Relaxed crystal structures

Pr4C2Br5 (C2/m), relaxed in r2SCAN+rVV10:
{"group": "C2/m", "cell": {"a": 19.402, "b": 3.938, "c": 8.235, "beta": 107.62}, "sites": [["Pr", "4i", 0.1614, 0, 0.6206], ["Pr", "4i", 0.4993, 0, 0.2942], ["C", "4i", 0.0378, 0, 0.5284], ["Br", "2a", 0, 0, 0], ["Br", "4i", 0.3338, 0, 0.6581], ["Br", "4i", 0.336, 0, 0.1061]]}

Sc4C2I5 (C2/m), relaxed in r2SCAN+rVV10:
{"group": "C2/m", "cell": {"a": 18.918, "b": 3.793, "c": 8.019, "beta": 102.55}, "sites": [["Sc", "4i", 0.1465, 0, 0.573], ["Sc", "4i", 0.4978, 0, 0.3223], ["C", "4i", 0.0376, 0, 0.5163], ["I", "2a", 0, 0, 0], ["I", "4i", 0.3283, 0, 0.6806], ["I", "4i", 0.3359, 0, 0.1535]]}

Sc4C2Br5 (C2/m), relaxed in r2SCAN+rVV10:
{"group": "C2/m", "cell": {"a": 17.935, "b": 3.568, "c": 7.464, "beta": 102.57}, "sites": [["Sc", "4i", 0.1543, 0, 0.5807], ["Sc", "4i", 0.4955, 0, 0.306], ["C", "4i", 0.0399, 0, 0.5162], ["Br", "2a", 0, 0, 0], ["Br", "4i", 0.3246, 0, 0.6772], ["Br", "4i", 0.3356, 0, 0.1494]]}

Y4C2Cl5 (C2/m), relaxed in r2SCAN+rVV10:
{"group": "C2/m", "cell": {"a": 18.027, "b": 3.679, "c": 7.495, "beta": 106.27}, "sites": [["Y", "4i", 0.1645, 0, 0.6204], ["Y", "4i", 0.4986, 0, 0.2904], ["C", "4i", 0.0409, 0, 0.5283], ["Cl", "2a", 0, 0, 0], ["Cl", "4i", 0.3296, 0, 0.6533], ["Cl", "4i", 0.3351, 0, 0.1154]]}

Sc4C2Cl5 (C2/m), relaxed in r2SCAN+rVV10:
{"group": "C2/m", "cell": {"a": 17.427, "b": 3.464, "c": 7.067, "beta": 102.33}, "sites": [["Sc", "4i", 0.1586, 0, 0.5856], ["Sc", "4i", 0.4932, 0, 0.2944], ["C", "4i", 0.0411, 0, 0.5151], ["Cl", "2a", 0, 0, 0], ["Cl", "4i", 0.3206, 0, 0.6696], ["Cl", "4i", 0.3363, 0, 0.1506]]}
